Relaxed point defects in Y2Co7 (R-3m)

Each is one defect in a periodic cell, named by the atoms that it adds and removes. Nearby atoms may have rearranged, and its site needn't be the most stable one. Unless it was free, the lattice is the bulk crystal's, which may come from another functional.

One Y vacancy (Co56Y15, net moment 83.8 μB), relaxed in r2SCAN:
71
Lattice="10.0358 0 0 -5.0179 8.6913 0 20.0717 -11.5884 11.873" pbc="T T T"
Co 10.036 0 0.026
Y 0 2.863 0.596
Y -2.539 7.26 0.596
Y 2.539 7.26 0.596
Co 5.018 -1.47 2.06
Co 10.036 -1.426 2.072
Co 3.804 0.713 2.071
Co 6.232 0.713 2.071
Co 8.801 0.713 2.072
Co 11.271 0.713 2.072
Co 2.519 2.938 2.071
Co 7.516 2.938 2.071
Co 3.733 5.041 2.071
Co 6.302 5.041 2.071
Co 1.236 5.081 2.06
Co 8.8 5.081 2.06
Y 5.018 2.897 3.685
Co 10.036 -2.878 3.945
Co 7.544 1.439 3.945
Co 12.528 1.439 3.945
Co 15.054 -2.897 4.019
Co 5.018 -0.048 4.006
Co 2.467 4.37 4.006
Co 7.568 4.37 4.006
Y 7.529 -1.447 4.129
Y 12.543 -1.447 4.129
Co 10.036 0 4.093
Y 10.036 2.894 4.129
Co 8.766 -3.635 5.886
Co 11.306 -3.635 5.886
Co 6.253 0.718 5.886
Co 13.819 0.718 5.886
Co 7.523 2.917 5.886
Co 12.549 2.917 5.886
Co 13.82 -3.61 5.991
Co 16.288 -3.61 5.991
Co 10.036 -1.464 5.951
Co 15.054 -1.472 5.991
Co 8.768 0.732 5.951
Co 11.304 0.732 5.951
Y 20.072 -5.794 7.643
Co 17.632 -7.203 7.796
Co 22.511 -7.203 7.796
Co 20.072 -2.978 7.796
Y 15.054 -5.812 7.874
Co 12.59 -4.319 7.921
Co 17.517 -4.319 7.921
Co 15.054 -2.897 7.949
Y 12.529 -1.439 7.874
Y 17.578 -1.439 7.874
Co 15.054 -0.053 7.921
Co 10.036 0 7.871
Co 16.321 -7.96 9.695
Co 23.823 -7.96 9.695
Co 20.072 -1.463 9.695
Co 18.785 -7.95 9.804
Co 21.358 -7.95 9.804
Co 17.562 -5.831 9.804
Co 22.582 -5.831 9.804
Co 18.849 -3.602 9.804
Co 21.295 -3.602 9.804
Co 13.792 -3.626 9.888
Co 16.315 -3.626 9.888
Co 15.054 -1.44 9.888
Y 20.072 -5.794 11.213
Y 22.931 -9.937 11.413
Y 27.248 -9.937 11.413
Y 25.09 -6.199 11.413
Co 17.623 -7.208 11.872
Co 22.52 -7.208 11.872
Co 20.072 -2.967 11.872
